Relaxed surfaces of RuBi3Ag20F32 (I-4)

Miller indices refer to the conventional cell with roughly a = 10.3 Å, c = 14.7 Å. A slab's termination, or an adsorbate's site, needn't be the most stable one. Unless it was free, the lattice is the bulk crystal's, which may come from another functional.

A (101) slab (40 Ag, 6 Bi, 64 F and 2 Ru atoms, net moment 6.7 μB), relaxed in r2SCAN with the first 54 atoms held:
112
Lattice="10.3256 0 0 -5.2237 8.9069 0 0 0 31.4333" pbc="T T F"
F 0.782 4.071 11.406
Ag 6.872 5.869 11.513
F 5.647 1.323 12.148
Ag -0.846 2.469 12.277
F 5.221 4.268 12.416
F -1.626 7.652 12.419
Bi 0 5.915 12.598
F 3.999 8.741 12.633
Ag 2.644 3.461 12.91
F -1.986 4.874 13.232
F 2.321 5.918 13.151
F 1.153 1.513 13.348
F 5.946 7.028 13.515
Ag 1.726 8.856 13.627
Ag 3.923 0.756 13.664
Ag 6.805 2.95 13.741
F 0.476 4.309 14.297
F 8.764 1.692 14.525
Ag 4.303 5.425 14.466
F 0.107 7.249 14.505
Bi -5.163 8.872 14.701
F 4.181 2.83 14.788
Ag -2.544 6.424 15.038
F 3.176 7.837 15.333
F -2.852 8.878 15.255
F 6.061 1.258 15.644
F 6.217 4.475 15.613
Ag 1.857 2.876 15.69
Ag -1.272 3.661 15.788
Ag 1.708 5.876 15.79
F 5.638 7.27 16.39
Ag -0.776 8.483 16.508
F 0.173 1.297 16.607
F 3.622 4.53 16.691
Ru 5.224 2.922 16.804
F -1.069 5.778 16.821
Ag 7.848 0.558 17.126
F 3.365 1.865 17.298
F 7.421 3.002 17.379
F 1.162 7.461 17.604
F 0.868 4.074 17.683
Ag 6.912 5.745 17.836
Ag 3.905 6.589 17.835
Ag -3.438 8.833 17.861
F 5.672 1.328 18.36
Ag -0.776 2.469 18.591
F 5.252 4.091 18.662
F -1.594 7.577 18.752
Bi 0.061 5.88 18.908
F 4.052 8.702 18.937
Ag 2.73 3.418 19.133
F 2.362 5.919 19.496
F 1.219 1.481 19.661
Ag 6.887 2.83 19.936
F 8.378 0.352 6.802
F 4.059 6.69 7.162
F -4.441 8.84 7.299
F -0.955 7.639 7.44
Ag 5.603 0.314 7.97
Ag 2.787 4.959 8.024
Ru 4.175 8.383 8.069
Ag 2.755 0.722 8.391
F 3.885 2.811 8.42
F 0.609 4.149 8.393
F 6.663 1.926 8.881
Ag 0.507 6.429 8.977
F 2.497 7.868 8.958
Ag -2.725 7.025 9.086
F 9.53 1.125 9.162
Ag -1.562 3.587 9.204
F 6.496 4.82 9.332
F 5.112 7.518 9.505
Ag 1.185 2.411 9.855
F 3.76 4.903 10.204
Bi 5.21 3.224 10.291
F -1.196 5.674 10.492
Ag -0.854 8.754 10.464
Ag 7.647 0.594 10.839
F 3.224 2.14 11.082
F 7.53 3.064 11.188
F 1.03 7.502 11.248
Ag -3.565 8.861 11.224
Ag 4.039 6.655 11.625
F -1.939 4.795 19.514
F 5.938 6.919 19.848
Ag 4.007 0.769 19.875
Ag 1.837 8.82 19.951
F 0.52 4.234 20.544
F 0.264 7.267 20.72
F 8.788 1.673 20.886
Ag 4.119 5.455 20.891
Bi -5.022 8.769 21.013
F 3.759 2.743 21.327
Ag -2.629 6.196 21.447
F -2.676 8.759 21.407
F 3.345 7.718 21.556
F 5.984 4.3 21.68
F 5.799 1.28 21.84
Ag -1.302 3.605 22.161
Ag 1.553 2.996 22.27
Ag 1.608 5.914 22.425
F 5.83 7.295 22.716
Ag -0.699 8.035 22.819
F -0.82 5.658 22.873
F 0.224 1.245 22.965
Bi 5.062 2.892 23.106
Ag 7.965 0.543 23.172
F 3.289 4.408 23.234
F 7.354 2.734 23.57
F 1.345 7.821 23.732
F 3.728 1.235 23.933
Ag -3.209 8.716 23.873

A (101) slab (40 Ag, 6 Bi, 64 F and 2 Ru atoms, net moment 6 μB), relaxed in r2SCAN with the first 54 atoms held:
112
Lattice="10.3256 0 0 -5.2237 8.9069 0 0 0 31.4662" pbc="T T F"
Ag 1.726 8.856 11.588
F 0.476 4.309 12.258
Ag 4.303 5.425 12.427
F 8.764 1.692 12.486
F 0.107 7.249 12.466
F 4.181 2.83 12.749
Bi -5.163 8.872 12.662
Ag -2.544 6.424 12.999
F -2.852 8.878 13.216
F 3.176 7.837 13.294
F 6.061 1.258 13.605
F 6.217 4.475 13.574
Ag 1.857 2.876 13.651
Ag -1.272 3.661 13.749
Ag 1.708 5.876 13.75
F 5.638 7.27 14.351
Ag -0.776 8.483 14.469
F 0.173 1.297 14.568
F 3.622 4.53 14.652
Ru 5.224 2.922 14.765
F -1.069 5.778 14.782
Ag 7.848 0.558 15.087
F 3.365 1.865 15.259
F 7.421 3.002 15.34
F 0.868 4.074 15.644
F 1.162 7.461 15.565
Ag 6.912 5.745 15.797
Ag 3.905 6.589 15.796
Ag -3.438 8.833 15.822
F 5.672 1.328 16.321
Ag -0.776 2.469 16.552
F 5.252 4.091 16.623
F -1.594 7.577 16.713
Bi 0.061 5.88 16.869
F 4.052 8.702 16.898
Ag 2.73 3.418 17.094
F -1.905 4.794 17.476
F 2.362 5.919 17.457
F 1.219 1.481 17.622
F 6.006 6.994 17.781
Ag 4.013 0.684 17.891
Ag 6.887 2.83 17.897
Ag 1.77 8.791 17.888
F 0.545 4.245 18.523
Ag 4.378 5.392 18.652
F 8.821 1.668 18.794
F 0.119 7.19 18.79
F 4.121 2.756 19.008
Bi -5.102 8.837 18.972
Ag -2.458 6.384 19.285
F -2.781 8.841 19.526
F 3.238 7.796 19.607
F 6.377 4.436 19.722
Ag 1.703 5.873 20.116
F 5.764 0.788 7.449
F 3.146 3.552 7.5
Ag 1.318 2.436 7.81
F -0.468 1.244 8.122
F 5.437 7.035 8.249
Ag -1.031 8.169 8.231
Bi 5.107 2.738 8.355
Ag 7.867 0.233 8.487
F -1.148 5.943 8.535
F 7.216 3.447 8.927
F 3.447 1.437 9.074
Ag -3.854 8.769 9.281
F 1.182 7.561 9.427
Ag 6.917 5.774 9.476
Ag 3.711 6.531 9.472
F 0.484 3.91 9.557
F 5.788 1.562 10.127
Ag -1.306 2.371 10.132
F 4.615 4.069 10.072
Bi -0.043 5.88 10.499
F -1.782 7.592 10.562
F 3.988 8.724 10.648
Ag 2.462 3.254 10.807
F 2.352 5.736 11.066
F 1.171 1.335 11.164
F -1.983 4.818 11.284
Ag 3.978 0.712 11.574
Ag 6.651 3.157 11.606
F 5.873 6.961 11.567
Ag 1.922 2.838 19.907
Ag -1.287 3.828 19.875
F 6.024 0.981 20.032
F 5.769 7.201 20.675
F 0.33 1.332 20.838
Ag -0.914 8.251 20.789
Bi 5.362 2.848 21.098
F 3.591 4.588 21.146
Ag 7.871 0.363 21.507
F 7.697 2.874 21.452
F 3.479 1.662 21.609
F 0.525 4.214 21.629
F -1.665 5.902 21.969
F 0.794 7.199 21.985
Ag -3.528 8.631 22.186
Ag 3.603 6.543 22.345
Ag 6.4 5.822 22.394
F 6.003 1.387 22.88
Ag -0.253 1.941 23.042
Ru 0.023 5.599 22.993
F 4.335 8.555 22.981
Ag 2.439 3.176 23.195
F 5.413 4.022 23.219
Ag 4.206 0.057 23.559
F 1.843 5.293 23.722
Ag 7.504 3.021 23.817
F 2.12 1.058 23.95
F -0.739 3.984 24.018
F -0.564 6.903 24.306

A (110) slab (40 Ag, 6 Bi, 64 F and 2 Ru atoms, net moment 6 μB), relaxed in r2SCAN with the first 45 atoms held:
112
Lattice="10.3256 0 0 -0.1217 10.3249 0 0 0 29.0656" pbc="T T F"
Ag 5.878 6.86 11.958
Ag 0.846 1.736 12.053
F 9.173 3.162 12.211
F 3.94 8.346 12.156
F 2.862 0.457 12.315
F 7.954 5.611 12.362
Ag 6.403 3.859 12.645
Bi 5.163 0 12.688
Bi -0.061 5.162 12.688
Ag 1.197 9.04 12.732
F 9.789 7.468 13.015
F 4.679 2.296 13.062
F 7.129 1.124 13.221
F 1.926 6.278 13.166
Ag 3.376 4.297 13.324
Ag 8.515 9.529 13.419
F 1.103 3.554 13.994
F 6.171 8.683 13.981
F 4.995 5.944 14.125
F 10.297 0.837 14.289
Ag 7.646 6.856 14.488
Ag 3.394 7.786 14.499
Ag 2.494 1.61 14.565
Ag 8.663 2.605 14.577
F 4.356 0.049 14.87
F 9.482 5.265 14.879
F 6.728 4.01 15.005
F 1.48 9.301 15.073
Ag 0.799 6.969 15.633
Ag 6 1.719 15.652
F 9.211 8.454 15.742
F 4.005 3.163 15.837
F 8.128 0.422 15.92
F 2.781 5.611 15.994
Ru 0 0 16.317
Ag 1.211 3.844 16.33
Bi 5.102 5.162 16.317
Ag 6.374 9.069 16.305
F 4.626 7.478 16.641
F 9.878 2.192 16.715
F 7.088 6.283 16.798
F 1.859 1.015 16.892
Ag 8.556 4.305 16.983
Ag 3.245 9.444 17.001
F 0.921 8.735 17.562
F -0.056 5.21 7.45
F 6.999 5.219 7.488
F 0.936 9.035 7.58
F 0.631 1.983 7.679
Ag 8.76 3.563 7.752
Ag 2.883 2.273 7.98
F 4.201 0.139 8.114
F 4.779 3.458 8.316
Ag 8.955 6.747 8.289
Ag 1.612 7.116 8.266
F 8.301 1.426 8.364
Ag 6.093 1.267 8.465
F 4.726 6.649 8.509
F 8.33 8.897 8.721
Bi 10.213 0.085 8.891
Ru 5.82 5.101 9.037
F 2.478 5.344 9.07
Ag 5.774 8.727 9.064
Ag 0.779 3.82 9.265
F 7.022 3.649 9.667
F 6.931 6.619 9.793
Ag 3.024 9.323 9.782
F 1.716 1.049 9.876
F 0.719 8.806 10.306
F 10.211 5.886 10.556
F 5.061 1.02 10.651
Ag 3.549 2.774 10.696
F 4.814 4.898 10.799
Ag 7.585 1.832 10.936
Ag 2.846 6.608 10.878
F 9.395 0.357 11.028
Ag 8.671 7.905 10.972
F 6.572 9.212 11.289
F 1.701 4.026 11.47
F 6.26 3.457 17.598
F 5.37 0.438 17.887
F 9.909 6.088 18.002
Ag 2.403 6.761 18.043
Ag 8.422 7.938 17.98
Ag 3.663 2.461 18.083
Ag 7.695 1.629 18.168
F 9.473 0.091 18.308
F 4.28 5.116 18.43
F 1.533 4.43 18.703
Ag 0.922 1.926 19.135
F 9.285 3.487 19.104
F 6.513 8.732 19.158
F 3.671 8.564 19.254
F 2.936 0.738 19.663
Ag 1.226 9.313 19.87
Ag 6.696 3.823 19.987
F 5.017 2.311 20.117
Bi 10.248 5.277 20.094
Bi 5.077 10.135 20.072
F 1.471 6.995 20.373
F 8.746 7.106 20.421
F 7.305 0.726 20.492
Ag 8.793 9.33 20.49
Ag 3.221 3.645 20.631
Ag 3.761 6.58 20.594
Ag 6.581 6.626 20.838
F 0.077 0.623 21.089
F 1.065 3.717 21.263
Ag 8.978 2.312 21.395
F 8.409 4.513 21.402
F 5.08 4.976 21.414
F 5.223 8.461 21.556

A (211) slab (60 Ag, 9 Bi, 96 F and 3 Ru atoms, net moment 7 μB), relaxed in r2SCAN with the first 63 atoms held:
168
Lattice="10.3256 0 0 5.3454 17.1038 0 0 0 28.368" pbc="T T F"
F 7.331 13.213 11.611
F 10.419 7.73 11.813
F 12.049 9.749 11.893
Ag 8.662 0.018 11.954
Ag 6.525 4.296 12.019
F 6.517 16.041 12.018
F 4.801 5.889 12.305
Ag 8.799 15.082 12.283
Ag 2.599 0.855 12.445
Ag 11.368 12.098 12.375
Bi 5.345 14.024 12.522
F 13.35 13.48 12.625
F 9.294 4.743 12.708
F 7.251 7.017 12.658
F 4.387 2.438 12.868
F 10.274 1.497 13.078
F 1.683 3.617 13.094
F 6.415 9.844 13.144
Ag 3.638 10.876 13.055
Ag 11.78 15.223 13.07
Ag 8.759 8.84 13.293
F 10.121 16.882 13.423
Ag 11.293 5.967 13.456
Ag 7.89 11.714 13.46
Bi 5.285 7.809 13.617
F 7.083 0.919 13.761
F 2.983 7.237 13.762
F 9.725 13.32 13.781
F 14.574 15.63 13.806
Ag 11.766 8.992 14.123
Ag 3.643 4.613 14.192
F 5.239 12.386 14.176
F 6.972 14.51 14.199
F 6.267 3.562 14.261
Ag 8.591 2.683 14.467
Ag 7.804 5.523 14.546
F 10.033 10.535 14.535
Ag 6.243 16.859 14.586
Ru 5.224 1.594 14.713
F 3.026 1.044 14.894
F 9.665 7.111 14.877
F 4.183 9.375 14.94
F 12.495 11.676 14.903
Ag 8.906 15.601 15.183
Ag 1.394 2.726 15.257
F 5.226 6.153 15.251
F 6.939 8.266 15.259
F 11.672 14.494 15.309
F 9.971 4.309 15.628
Ag 13.945 13.538 15.6
Ag 13.063 16.496 15.617
Ag 6.121 10.636 15.749
Bi 10.508 12.484 15.808
F 8.198 11.939 15.913
F 9.58 0.936 16.003
F 4.23 3.045 16.027
F 2.108 5.459 15.993
F 10.54 17.08 16.195
F 6.826 1.994 16.274
Ag 8.784 9.367 16.335
F 11.619 8.286 16.4
Ag 6.646 13.645 16.401
Ag 6.144 4.343 16.756
F 11.252 5.774 7.366
F 7.146 6.479 7.434
F 7.265 3.524 7.526
F 3.874 3.354 7.577
Ag 2.651 7.008 7.716
Ag 12.228 12.319 7.691
F 10.315 13.425 7.891
F 4.503 8.078 8.048
Bi 5.655 4.768 8.135
Ag 9.137 5.595 8.077
Ag 7.176 8.697 8.074
F 7.223 10.983 8.383
F 3.959 11.807 8.363
F 5.967 0.401 8.575
Ag 1.882 4.068 8.594
F 12.663 14.689 8.594
Ag 3.859 1.546 9.009
F 8.214 14.983 9.02
Ag 7.743 1.849 9.079
F 9.579 8.659 9.058
Ag 6.132 12.838 9.077
Bi 10.514 15.328 9.151
F 9.697 3.564 9.261
Ag 14.042 16.289 9.256
F 3.93 5.521 9.534
F 11.217 11.006 9.462
Ag 8.97 12.098 9.454
F 12.289 8.365 9.647
Ag 4.024 9.903 9.603
F 5.535 3.215 9.717
Ag 6.9 16.634 9.708
F 6.915 5.354 9.857
F 10.008 0.813 10.003
Ag 5.376 7.359 10.158
F 4.965 14.475 10.2
Ag 13.142 12.832 10.282
F 2.013 2.24 10.482
F 7.253 8.583 10.471
Ru 10.758 9.307 10.481
F 9.382 16.862 10.59
Ag 8.689 6.663 10.681
F 10.42 13.792 10.725
F 11.442 5.043 10.76
Ag 6.743 10.698 10.9
F 11.996 15.993 10.851
Ag 3.526 4.013 11.297
Ag 2.613 6.859 11.344
F 4.852 11.992 11.321
Ag 5.944 1.184 11.401
F 8.057 2.504 11.434
Bi 10.326 3.172 11.397
F 9.435 10.467 11.456
F 4.262 8.824 11.731
Ag 3.494 7.287 16.538
F 4.855 15.214 16.583
F 8.076 5.78 16.992
Bi 10.488 6.324 16.973
F 7.339 16.171 17.008
F 9.541 14.102 17.118
Ag 12.945 10.173 17.199
F 1.375 1.927 17.437
Ag 8.725 3.121 17.4
F 10.352 10.853 17.429
F 12.197 12.892 17.461
Ag 6.689 7.433 17.609
F 4.501 11.518 17.623
Ag 2.682 3.932 17.724
F 4.864 8.608 17.665
Ag 3.63 1.054 17.808
Ag 11.484 15.307 17.856
F 9.348 7.914 18.116
Bi 5.457 17.017 18.068
F 6.999 9.994 18.152
F 13.447 16.521 18.244
F 4.566 5.375 18.388
F 6.866 12.639 18.435
F 10.087 4.682 18.602
F 11.975 6.758 18.644
Ag 14.028 13.845 18.558
Ag 6.859 1.371 18.685
F 4.986 2.806 19
Ag 8.617 15.508 19.049
F 9.42 1.696 19.224
Ru 5.763 11.179 19.207
Ag 8.897 11.236 19.164
F 10.507 16.922 19.187
Ag 3.188 8.233 19.362
F 5.424 15.192 19.405
F 1.796 0.309 19.538
F 7.025 4.521 19.453
F 12.245 10.586 19.607
Ag 11.23 12.594 19.642
Ag 8.462 6.208 19.715
Ag 1.018 2.848 19.769
Ag 10.661 9.109 19.79
F 4.797 9.708 20.105
F 2.819 4.197 20.208
F 4.79 12.538 20.227
F 9.286 13.559 20.208
Bi 4.984 4.589 20.279
Ag 6.796 8.414 20.382
Ag 6.944 13.83 20.534
F 5.091 6.76 20.587
F 7.159 10.987 20.669
F 9.018 8.047 20.842
